Relaxed structures from a DFT study of C on O's site next to a vacancy of O in In2O3 (Ia-3)

They can include metastable forms and reference structures, such as a clean host or a free molecule. Learned potentials proposed many of the starting structures, and made any amorphous part.

A periodic cell (CIn64O94), relaxed in HSE06:
159
Lattice="-10.1395 0 10.1395 -10.1395 0 -10.1395 0 -10.1395 -10.1395" pbc="T T T"
O -8.963 -9.025 -16.791
O -11.709 -8.928 -16.332
In -10.14 -7.599 -15.573
In -7.606 -9.778 -15.217
O -13.664 -8.946 -14.131
O -9.003 -8.552 -14.055
O -11.243 -6.603 -14.064
O -6.264 -9.023 -13.647
In -14.864 -10.134 -12.684
In -9.79 -10.122 -12.731
In -4.735 -10.128 -12.666
In -12.672 -7.584 -12.722
In -7.604 -7.603 -12.68
In -10.479 -5.08 -12.664
O -11.339 -8.992 -11.935
O -8.962 -6.222 -11.687
O -14.132 -8.564 -11.382
O -8.541 -8.979 -11.312
O -3.956 -8.562 -11.32
O -6.182 -6.629 -11.333
O -11.723 -6.248 -11.297
O -11.26 -3.493 -11.346
In -10.153 -7.685 -10.452
In -12.7 -9.702 -10.228
In -12.683 -4.743 -10.15
In -2.541 -9.797 -10.144
In -7.62 -5.422 -10.142
In -15.231 -7.618 -9.78
In -5.076 -7.601 -9.794
In -10.151 -2.541 -9.801
O -6.647 -8.951 -9.019
O -16.858 -8.947 -9.03
C -11.263 -8.799 -8.978
O -1.127 -8.575 -8.953
O -13.676 -6.251 -9.042
O -3.495 -6.23 -9.021
O -8.581 -3.868 -9.036
O -11.717 -1.194 -9.031
O -8.983 -6.612 -8.923
O -14.105 -3.495 -8.946
O -14.158 -9.016 -8.567
O -3.882 -9.015 -8.575
O -16.42 -6.197 -8.56
O -6.248 -6.19 -8.575
O -11.342 -3.96 -8.584
O -8.961 -1.125 -8.576
In -12.615 -7.67 -7.655
In -5.409 -10.138 -7.6
In -17.767 -7.608 -7.609
In -7.596 -7.6 -7.593
In -2.538 -7.601 -7.616
In -14.849 -5.099 -7.605
In -9.801 -5.083 -7.611
In -4.744 -5.086 -7.591
In -12.679 -2.544 -7.613
In -7.623 -2.543 -7.612
In -10.493 -0.002 -7.614
In -10.393 -10.07 -7.538
O -1.21 -6.136 -6.688
O -8.86 -9.035 -6.571
O -11.31 -6.17 -6.604
O -16.393 -3.972 -6.626
O -6.268 -3.949 -6.638
O -14.014 -1.12 -6.628
O -16.35 -8.563 -6.258
O -6.154 -8.574 -6.268
O -14.054 -6.672 -6.281
O -3.945 -6.635 -6.27
O -9.027 -3.512 -6.268
O -11.26 -1.565 -6.276
O -18.722 -6.255 -6.185
O -8.558 -6.271 -6.164
O -13.64 -3.883 -6.183
O -6.641 -1.191 -6.191
O -3.55 -3.904 -6.125
O -11.656 -8.923 -6.001
In -10.122 -7.587 -5.37
In -15.193 -2.548 -5.406
In -5.103 -2.515 -5.398
In -12.664 -5.432 -5.083
In -2.528 -5.424 -5.061
In -17.736 -4.733 -5.059
In -7.609 -4.731 -5.068
In -12.67 -0.339 -5.074
In -7.572 -9.802 -5.041
In -15.202 -7.602 -4.74
In -5.07 -7.601 -4.733
In -10.146 -2.547 -4.74
O -16.765 -6.262 -3.954
O -1.56 -3.859 -3.978
O -8.57 -1.194 -3.978
O -13.67 -8.937 -3.923
O -6.632 -6.263 -3.946
O -11.712 -3.885 -3.942
O -16.316 -3.502 -3.866
O -6.187 -3.508 -3.878
O -3.956 -1.557 -3.884
O -9.012 -8.572 -3.847
O -11.251 -6.627 -3.838
O -14.094 -1.564 -3.848
O -6.265 -9.024 -3.497
O -14.013 -6.171 -3.504
O -3.881 -6.178 -3.518
O -19.079 -3.963 -3.496
O -8.945 -3.953 -3.505
O -11.329 -1.148 -3.53
In -7.587 -2.528 -2.562
In -9.801 -10.136 -2.542
In -12.683 -7.594 -2.528
In -7.605 -7.609 -2.529
In -15.546 -5.068 -2.526
In -10.479 -5.079 -2.543
In -5.414 -5.074 -2.531
In -17.738 -2.54 -2.527
In -12.663 -2.531 -2.539
In -2.538 -2.537 -2.544
O -11.344 -9.024 -1.574
O -8.944 -6.183 -1.561
O -3.885 -3.946 -1.577
O -16.377 -1.119 -1.56
O -6.258 -1.123 -1.565
O -14.007 -3.933 -1.543
O -6.181 -6.648 -1.195
O -11.233 -3.494 -1.177
O -19.162 -1.567 -1.202
O -9.003 -1.574 -1.23
O -8.589 -8.947 -1.117
O -11.706 -6.244 -1.094
O -16.765 -3.877 -1.104
O -6.649 -3.881 -1.118
O -3.505 -1.19 -1.126
O -13.572 -1.208 -1.038
In -10.147 -7.608 -0.346
In -15.207 -2.526 -0.324
In -5.075 -2.537 -0.344
In -7.578 -5.459 -0.006
In -12.672 -4.699 0.006
In -17.764 -0.35 -0.003
In -7.615 -0.334 -0.008
In -9.943 -2.673 0.262
O -8.51 -3.941 1.142
O -9.056 -6.627 1.196
O -14.053 -3.468 1.235
O -16.342 -1.58 1.194
O -6.209 -1.559 1.194
O -9.01 -1.225 1.539
O -11.301 -3.759 1.557
In -9.783 -5.06 2.547
In -15.596 0 2.532
In -7.577 -2.544 2.558
In -12.712 -2.624 2.687
O -14 -1.126 3.497
O -11.245 -1.56 3.781
O -9.019 -3.499 3.881
O -6.622 -1.204 3.964
In -12.679 -0.313 5.089
In -10.131 -2.534 5.411
O -8.568 -1.204 6.187
O -11.326 -1.124 6.604

A periodic cell (CIn64O94), relaxed in DD-r2SCAN (23.2% exact exchange):
159
Lattice="-10.079 0 10.079 -10.079 0 -10.079 0 -10.079 -10.079" pbc="T T T"
O -8.906 -8.972 -16.69
O -11.639 -8.871 -16.229
In -10.079 -7.552 -15.477
In -7.561 -9.72 -15.125
O -13.581 -8.89 -14.046
O -8.951 -8.499 -13.969
O -11.174 -6.562 -13.976
O -6.227 -8.972 -13.565
In -9.73 -10.062 -12.653
In -14.772 -10.073 -12.605
In -4.707 -10.067 -12.587
In -7.556 -7.556 -12.605
In -12.597 -7.536 -12.643
In -10.415 -5.049 -12.588
O -11.273 -8.939 -11.866
O -8.904 -6.18 -11.62
O -14.047 -8.513 -11.312
O -3.933 -8.51 -11.252
O -6.141 -6.589 -11.267
O -11.189 -3.472 -11.279
O -8.486 -8.922 -11.243
O -11.65 -6.212 -11.224
In -10.089 -7.637 -10.393
In -12.619 -9.648 -10.163
In -2.525 -9.738 -10.081
In -7.573 -5.388 -10.081
In -12.605 -4.715 -10.086
In -15.136 -7.572 -9.72
In -5.044 -7.554 -9.734
In -10.089 -2.524 -9.742
O -16.754 -8.889 -8.977
O -6.607 -8.895 -8.966
O -13.589 -6.217 -8.986
O -3.474 -6.194 -8.967
O -8.527 -3.842 -8.984
O -11.646 -1.189 -8.977
C -11.183 -8.752 -8.921
O -1.117 -8.523 -8.895
O -8.931 -6.573 -8.871
O -14.023 -3.475 -8.887
O -14.069 -8.963 -8.514
O -3.856 -8.963 -8.521
O -16.321 -6.156 -8.506
O -6.212 -6.149 -8.522
O -11.274 -3.938 -8.53
O -8.904 -1.114 -8.523
In -15.501 -10.078 -7.56
In -5.374 -10.078 -7.552
In -17.66 -7.56 -7.561
In -12.538 -7.629 -7.605
In -2.522 -7.555 -7.568
In -14.757 -5.069 -7.556
In -9.742 -5.053 -7.566
In -12.601 -2.528 -7.564
In -7.577 -2.527 -7.565
In -10.429 -0.001 -7.567
In -10.325 -10.016 -7.484
In -7.55 -7.555 -7.547
In -4.716 -5.053 -7.545
O -11.243 -6.133 -6.565
O -1.206 -6.094 -6.648
O -16.294 -3.952 -6.583
O -6.233 -3.927 -6.596
O -13.925 -1.11 -6.587
O -8.801 -8.984 -6.527
O -16.249 -8.511 -6.221
O -6.112 -8.522 -6.23
O -13.97 -6.634 -6.243
O -3.924 -6.593 -6.233
O -8.975 -3.492 -6.231
O -11.187 -1.554 -6.238
O -18.61 -6.218 -6.144
O -8.505 -6.235 -6.126
O -13.555 -3.858 -6.14
O -3.528 -3.875 -6.085
O -6.602 -1.185 -6.149
O -11.585 -8.867 -5.958
In -15.099 -2.533 -5.37
In -5.072 -2.499 -5.363
In -10.057 -7.54 -5.336
In -12.585 -5.401 -5.051
In -7.522 -9.744 -5.006
In -2.513 -5.389 -5.03
In -17.629 -4.704 -5.027
In -7.562 -4.703 -5.036
In -12.592 -0.335 -5.04
In -15.109 -7.557 -4.71
In -5.04 -7.554 -4.703
In -10.084 -2.532 -4.71
O -1.551 -3.833 -3.955
O -8.517 -1.189 -3.956
O -13.587 -8.882 -3.899
O -16.662 -6.226 -3.933
O -6.593 -6.227 -3.923
O -11.64 -3.861 -3.92
O -6.146 -3.486 -3.85
O -3.935 -1.548 -3.856
O -8.958 -8.52 -3.819
O -11.177 -6.589 -3.812
O -16.214 -3.48 -3.839
O -14.011 -1.555 -3.821
O -6.226 -8.971 -3.471
O -13.924 -6.132 -3.481
O -3.856 -6.135 -3.494
O -18.962 -3.941 -3.473
O -8.888 -3.931 -3.48
O -11.261 -1.139 -3.505
In -9.742 -10.075 -2.525
In -7.557 -7.562 -2.51
In -12.605 -7.549 -2.511
In -15.45 -5.038 -2.51
In -10.414 -5.047 -2.525
In -5.381 -5.042 -2.513
In -17.63 -2.524 -2.51
In -12.586 -2.517 -2.522
In -7.54 -2.51 -2.544
In -2.522 -2.521 -2.525
O -11.277 -8.972 -1.562
O -3.859 -3.925 -1.564
O -6.223 -1.112 -1.552
O -8.887 -6.142 -1.548
O -13.92 -3.913 -1.532
O -16.28 -1.109 -1.549
O -6.139 -6.606 -1.188
O -11.163 -3.472 -1.17
O -19.049 -1.558 -1.195
O -8.952 -1.561 -1.223
O -8.536 -8.891 -1.105
O -11.635 -6.208 -1.082
O -16.664 -3.851 -1.093
O -6.61 -3.853 -1.105
O -3.484 -1.185 -1.113
O -13.491 -1.203 -1.029
In -10.084 -7.563 -0.341
In -15.116 -2.511 -0.32
In -5.043 -2.521 -0.338
In -7.531 -5.424 -0.002
In -12.594 -4.672 0.009
In -17.655 -0.347 -0.001
In -7.571 -0.33 -0.004
In -9.886 -2.651 0.263
O -8.457 -3.914 1.136
O -9.003 -6.586 1.193
O -13.97 -3.446 1.231
O -16.24 -1.571 1.191
O -6.166 -1.549 1.191
O -8.948 -1.217 1.536
O -11.234 -3.735 1.55
In -9.725 -5.026 2.534
In -7.528 -2.531 2.545
In -12.636 -2.602 2.669
O -13.915 -1.114 3.478
O -11.175 -1.552 3.765
O -8.966 -3.476 3.859
O -6.58 -1.199 3.947
In -12.604 -0.312 5.062
In -10.069 -2.518 5.382
O -8.515 -1.197 6.149
O -11.26 -1.115 6.57

A periodic cell (CIn64O94), relaxed in r2SCAN:
159
Lattice="-10.1569 0 10.1569 -10.1569 0 -10.1569 0 -10.1569 -10.1569" pbc="T T T"
O -8.975 -9.04 -16.819
O -11.73 -8.943 -16.357
In -10.157 -7.61 -15.598
In -7.619 -9.795 -15.242
O -13.683 -8.96 -14.152
O -9.02 -8.564 -14.076
O -11.261 -6.617 -14.083
O -6.274 -9.04 -13.669
In -9.805 -10.14 -12.751
In -14.886 -10.151 -12.701
In -4.743 -10.145 -12.685
In -12.694 -7.597 -12.739
In -7.614 -7.614 -12.703
In -10.496 -5.087 -12.685
O -11.359 -9.01 -11.946
O -8.974 -6.229 -11.71
O -14.15 -8.578 -11.396
O -6.19 -6.642 -11.353
O -11.278 -3.499 -11.363
O -8.552 -8.991 -11.33
O -3.962 -8.575 -11.339
O -11.74 -6.262 -11.31
In -10.165 -7.693 -10.476
In -2.544 -9.813 -10.159
In -12.713 -9.731 -10.237
In -7.631 -5.43 -10.159
In -12.703 -4.751 -10.164
In -15.253 -7.632 -9.797
In -5.083 -7.613 -9.809
In -10.167 -2.544 -9.816
O -13.693 -6.266 -9.054
O -8.593 -3.874 -9.051
O -16.881 -8.96 -9.045
O -6.658 -8.964 -9.034
C -11.27 -8.809 -8.987
O -1.127 -8.587 -8.965
O -3.5 -6.242 -9.035
O -14.129 -3.501 -8.957
O -11.737 -1.197 -9.045
O -9.001 -6.627 -8.94
O -14.17 -9.036 -8.582
O -3.887 -9.031 -8.586
O -16.446 -6.205 -8.571
O -6.26 -6.197 -8.587
O -11.36 -3.967 -8.594
O -8.974 -1.124 -8.588
In -12.638 -7.685 -7.66
In -15.62 -10.155 -7.619
In -5.417 -10.155 -7.611
In -17.796 -7.619 -7.62
In -7.607 -7.612 -7.604
In -2.542 -7.613 -7.627
In -14.873 -5.107 -7.615
In -9.816 -5.091 -7.623
In -4.751 -5.092 -7.602
In -12.698 -2.548 -7.623
In -7.635 -2.546 -7.623
In -10.51 -0.001 -7.625
In -10.411 -10.093 -7.543
O -1.212 -6.145 -6.698
O -8.874 -9.049 -6.581
O -11.329 -6.182 -6.617
O -16.419 -3.98 -6.637
O -6.279 -3.955 -6.648
O -14.035 -1.121 -6.64
O -16.375 -8.575 -6.269
O -6.162 -8.587 -6.276
O -14.077 -6.686 -6.291
O -3.953 -6.646 -6.279
O -9.042 -3.516 -6.277
O -11.276 -1.568 -6.285
O -18.751 -6.265 -6.193
O -8.57 -6.28 -6.175
O -13.66 -3.89 -6.189
O -6.653 -1.193 -6.199
O -3.552 -3.906 -6.135
O -11.676 -8.938 -6.011
In -10.134 -7.598 -5.378
In -15.218 -2.551 -5.413
In -5.109 -2.519 -5.406
In -12.683 -5.442 -5.089
In -2.532 -5.431 -5.069
In -17.766 -4.74 -5.066
In -7.62 -4.738 -5.075
In -12.69 -0.339 -5.08
In -7.582 -9.817 -5.045
In -15.227 -7.615 -4.746
In -5.078 -7.612 -4.738
In -10.162 -2.551 -4.745
O -16.793 -6.272 -3.961
O -6.645 -6.273 -3.952
O -1.564 -3.865 -3.982
O -8.581 -1.196 -3.985
O -13.69 -8.952 -3.929
O -9.026 -8.585 -3.851
O -11.731 -3.891 -3.949
O -16.342 -3.506 -3.87
O -6.194 -3.512 -3.881
O -14.118 -1.568 -3.854
O -3.964 -1.561 -3.887
O -11.266 -6.641 -3.844
O -6.273 -9.038 -3.497
O -14.034 -6.181 -3.507
O -3.886 -6.185 -3.52
O -19.11 -3.97 -3.499
O -8.958 -3.959 -3.506
O -11.347 -1.148 -3.53
In -7.598 -2.531 -2.563
In -9.817 -10.153 -2.544
In -12.703 -7.607 -2.53
In -7.616 -7.621 -2.529
In -15.571 -5.077 -2.53
In -10.495 -5.086 -2.545
In -5.423 -5.081 -2.532
In -17.767 -2.543 -2.53
In -12.685 -2.537 -2.543
In -2.541 -2.54 -2.545
O -11.363 -9.04 -1.576
O -8.957 -6.192 -1.562
O -3.89 -3.954 -1.577
O -16.406 -1.119 -1.562
O -6.27 -1.122 -1.565
O -14.03 -3.942 -1.546
O -6.187 -6.659 -1.196
O -11.253 -3.498 -1.179
O -19.196 -1.571 -1.202
O -9.02 -1.573 -1.231
O -8.6 -8.962 -1.115
O -11.726 -6.255 -1.093
O -16.795 -3.882 -1.104
O -6.662 -3.885 -1.116
O -3.51 -1.193 -1.123
O -13.597 -1.212 -1.041
In -10.162 -7.621 -0.344
In -15.233 -2.531 -0.324
In -5.082 -2.541 -0.341
In -7.591 -5.465 -0.003
In -12.692 -4.708 0.009
In -17.792 -0.35 -0.001
In -7.628 -0.332 -0.004
In -9.967 -2.668 0.267
O -8.524 -3.942 1.145
O -9.071 -6.638 1.201
O -14.078 -3.472 1.237
O -16.367 -1.584 1.199
O -6.216 -1.562 1.199
O -9.021 -1.222 1.55
O -11.32 -3.769 1.565
In -9.8 -5.066 2.553
In -7.588 -2.549 2.564
In -12.732 -2.619 2.686
O -14.024 -1.122 3.503
O -11.263 -1.564 3.799
O -9.034 -3.502 3.89
O -6.633 -1.205 3.975
In -12.7 -0.315 5.101
In -10.147 -2.538 5.424
O -8.58 -1.205 6.198
O -11.345 -1.125 6.623
